Relaxed structures: I-42d ZnGeAs2(110) on F-43m CdTe(110)

2 cells of ZnGeAs2(110) on 3 of CdTe(110), with [1-10] along [1-1-2]; the film is strained by +1.2% and −0.1% in the plane and −0.4% along its normal. The learned potential PET-MAD placed the film on the substrate, for up to three pairs of terminations. DFT then relaxed up to 6 Å on each side of the interface, with the rest of the substrate held and the rest of the film rigid, and the same atoms of each slab alone.

The interface (48 As, 30 Cd, 24 Ge, 30 Te and 24 Zn atoms), relaxed in r2SCAN+rVV10:
156
Lattice="4.6152 6.5269 0 -9.2304 6.5269 0 0 0 60.48" pbc="T T F"
Te -4.618 5.041 7.492
Te -0.002 5.041 7.492
Te -4.618 11.568 7.492
Cd -2.311 3.733 8.299
Cd 2.304 3.733 8.299
Cd -2.311 10.26 8.299
Cd -4.616 6.459 9.912
Cd -0.001 6.459 9.912
Cd -4.616 12.986 9.912
Te -6.926 8.105 10.041
Te -2.31 8.105 10.041
Te 2.305 8.106 10.041
Cd -2.308 3.264 12.303
Cd 2.308 3.264 12.303
Te -4.615 4.895 12.303
Te 0 4.895 12.303
Cd -2.308 9.79 12.303
Te -4.615 11.422 12.303
Cd 0 0 14.61
Te -2.308 1.632 14.61
Cd -4.615 6.527 14.61
Cd 0 6.527 14.61
Te -6.923 8.159 14.61
Te -2.308 8.159 14.61
Cd -2.308 3.264 16.918
Cd 2.308 3.264 16.918
Te -4.615 4.895 16.918
Te 0 4.895 16.918
Cd -2.308 9.79 16.918
Te -4.615 11.422 16.918
Cd 0 0 19.226
Te -2.308 1.632 19.226
Cd -4.615 6.527 19.226
Cd 0 6.527 19.226
Te -6.923 8.159 19.226
Te -2.308 8.159 19.226
Cd -2.308 3.264 21.533
Cd 2.308 3.263 21.533
Te -4.615 4.895 21.533
Te 0 4.895 21.533
Cd -2.308 9.79 21.533
Te -4.615 11.422 21.533
Cd 0 0 23.841
Te -2.308 1.632 23.841
Cd -4.615 6.527 23.841
Cd 0 6.527 23.841
Te -6.923 8.159 23.841
Te -2.308 8.159 23.841
Cd -2.287 3.47 26.027
Te -4.587 11.241 26.039
Te 0.083 4.916 26.092
Te -4.629 5.015 26.239
Cd -6.958 9.724 26.153
Cd -2.16 9.737 26.173
Cd 4.403 6.237 28.331
Te -2.094 7.911 28.293
Te -7.34 8.158 28.427
Te -2.43 1.828 28.482
Cd -4.872 6.801 28.524
Cd 0.166 6.282 28.552
As -6.16 5.006 30.487
Zn 0.979 2.685 30.716
As 0.895 5.068 30.701
Ge 3.254 5.663 30.657
Zn -1.754 9.11 30.741
As -1.339 1.655 30.876
As -4.071 8.253 30.934
Ge -4.218 5.895 31.43
Ge -2.744 2.538 32.722
Zn -7.223 5.763 32.672
Zn -0.195 5.811 32.71
As -0.427 8.235 32.652
As -2.533 4.959 32.795
As -7.33 8.231 32.782
As -4.93 11.534 32.773
Ge -5.072 9.113 32.922
As -1.573 1.702 34.718
As -6.119 4.976 34.729
Zn 3.103 5.795 34.742
Ge -1.511 9.056 34.717
Ge 0.73 2.509 34.751
As 0.8 4.955 34.757
Zn -3.815 5.798 34.761
As -3.813 8.234 34.803
Zn -2.678 2.527 36.733
As -2.673 4.974 36.734
Ge -7.293 5.789 36.735
Ge -0.37 5.789 36.735
As -7.29 8.236 36.733
As -0.368 8.236 36.733
Zn -4.986 9.054 36.733
As -4.981 11.501 36.734
As -1.523 1.708 38.725
Zn 0.782 2.524 38.724
As -6.135 4.971 38.725
As 0.787 4.971 38.725
Ge -3.833 5.787 38.724
Ge 3.09 5.787 38.724
As -3.83 8.235 38.725
Zn -1.525 9.051 38.724
Ge -2.678 2.525 40.718
As -2.675 4.973 40.716
Zn -7.293 5.79 40.715
Zn -0.37 5.79 40.715
As -7.288 8.238 40.716
As -0.365 8.238 40.716
Ge -4.985 9.052 40.718
As -4.983 11.499 40.716
As -1.52 1.708 42.708
Ge 0.782 2.524 42.707
As -6.138 4.972 42.708
As 0.785 4.972 42.708
Zn -3.833 5.788 42.707
Zn 3.09 5.788 42.707
As -3.828 8.235 42.708
Ge -1.525 9.051 42.707
Zn -2.678 2.527 44.698
As -2.673 4.974 44.699
Ge -7.293 5.789 44.7
Ge -0.37 5.789 44.7
As -7.29 8.236 44.698
As -0.368 8.236 44.698
Zn -4.986 9.054 44.698
As -4.981 11.501 44.699
As -1.523 1.708 46.691
Zn 0.782 2.524 46.689
As -6.135 4.971 46.69
As 0.787 4.971 46.69
Ge -3.833 5.787 46.689
Ge 3.09 5.787 46.689
As -3.83 8.235 46.691
Zn -1.525 9.051 46.689
Ge -2.689 2.513 48.674
As -2.683 4.97 48.7
Zn -7.294 5.803 48.669
Zn -0.371 5.803 48.669
As -7.311 8.249 48.673
As -0.388 8.249 48.673
Ge -4.996 9.04 48.674
As -4.99 11.497 48.7
As -1.519 1.681 50.649
As -3.827 8.208 50.649
Ge 0.768 2.561 50.69
As -6.101 5.009 50.679
As 0.822 5.009 50.679
Ge -1.54 9.088 50.69
Zn -3.748 5.75 50.803
Zn 3.175 5.75 50.803
Zn -2.958 2.807 52.226
Ge -7.712 5.96 52.193
Ge -0.79 5.96 52.193
Zn -5.266 9.334 52.226
As -7.461 8.298 52.771
As -0.538 8.298 52.771
As -2.785 5.085 52.999
As -5.093 11.612 52.999

The strained slab of I-42d ZnGeAs2(110) alone (48 As, 24 Ge and 24 Zn atoms), relaxed in r2SCAN+rVV10:
96
Lattice="4.6152 6.5269 0 -9.2304 6.5269 0 0 0 35.84" pbc="T T F"
As -6.256 5.113 6.629
As 0.667 5.113 6.629
As -1.693 1.78 6.863
As -4 8.307 6.862
Zn 0.475 2.84 7.415
Ge -4.24 5.956 7.428
Ge 2.683 5.956 7.428
Zn -1.833 9.367 7.415
Zn -7.198 5.775 8.843
Zn -0.275 5.775 8.843
Ge -2.704 2.561 8.942
As -2.63 5.012 8.944
Ge -5.012 9.088 8.942
As -4.938 11.539 8.944
As -7.304 8.227 8.973
As -0.381 8.227 8.973
As -1.545 1.738 10.948
As -6.145 4.973 10.933
As 0.778 4.973 10.933
As -3.853 8.265 10.948
Ge 0.77 2.522 10.964
Zn -3.836 5.823 10.96
Zn 3.087 5.823 10.96
Ge -1.538 9.049 10.964
Zn -2.682 2.536 12.94
As -2.677 4.983 12.941
Ge -7.296 5.798 12.943
Ge -0.374 5.798 12.943
As -7.294 8.245 12.941
As -0.371 8.245 12.941
Zn -4.989 9.063 12.94
As -4.984 11.51 12.941
As -1.526 1.717 14.933
Zn 0.779 2.534 14.932
As -6.139 4.98 14.933
As 0.784 4.98 14.933
Ge -3.837 5.796 14.932
Ge 3.086 5.796 14.932
As -3.834 8.244 14.933
Zn -1.529 9.06 14.932
Ge -2.681 2.534 16.925
As -2.679 4.982 16.923
Zn -7.297 5.799 16.923
Zn -0.374 5.799 16.923
As -7.292 8.247 16.924
As -0.369 8.247 16.924
Ge -4.989 9.061 16.925
As -4.986 11.509 16.923
As -1.524 1.717 18.916
Ge 0.779 2.533 18.914
As -6.142 4.981 18.916
As 0.781 4.981 18.916
Zn -3.836 5.797 18.915
Zn 3.086 5.797 18.915
As -3.831 8.244 18.916
Ge -1.529 9.06 18.914
Zn -2.682 2.536 20.905
As -2.677 4.983 20.906
Ge -7.296 5.798 20.908
Ge -0.374 5.798 20.908
As -7.294 8.245 20.906
As -0.371 8.245 20.906
Zn -4.989 9.063 20.905
As -4.984 11.51 20.906
As -1.526 1.717 22.898
Zn 0.779 2.534 22.897
As -6.139 4.98 22.898
As 0.784 4.98 22.898
Ge -3.837 5.796 22.897
Ge 3.086 5.796 22.897
As -3.834 8.244 22.898
Zn -1.529 9.06 22.897
Ge -2.692 2.522 24.882
As -2.686 4.979 24.908
Zn -7.297 5.812 24.877
Zn -0.375 5.812 24.877
As -7.315 8.258 24.881
As -0.392 8.258 24.881
Ge -5 9.049 24.882
As -4.994 11.506 24.908
As -1.523 1.69 26.857
Ge 0.764 2.571 26.897
As -6.104 5.018 26.887
As 0.819 5.018 26.887
As -3.83 8.217 26.857
Ge -1.543 9.097 26.897
Zn -3.752 5.759 27.01
Zn 3.171 5.759 27.01
Zn -2.962 2.816 28.434
Ge -7.716 5.969 28.401
Ge -0.793 5.969 28.401
Zn -5.269 9.343 28.434
As -7.465 8.307 28.979
As -0.542 8.307 28.979
As -2.789 5.094 29.207
As -5.096 11.621 29.207
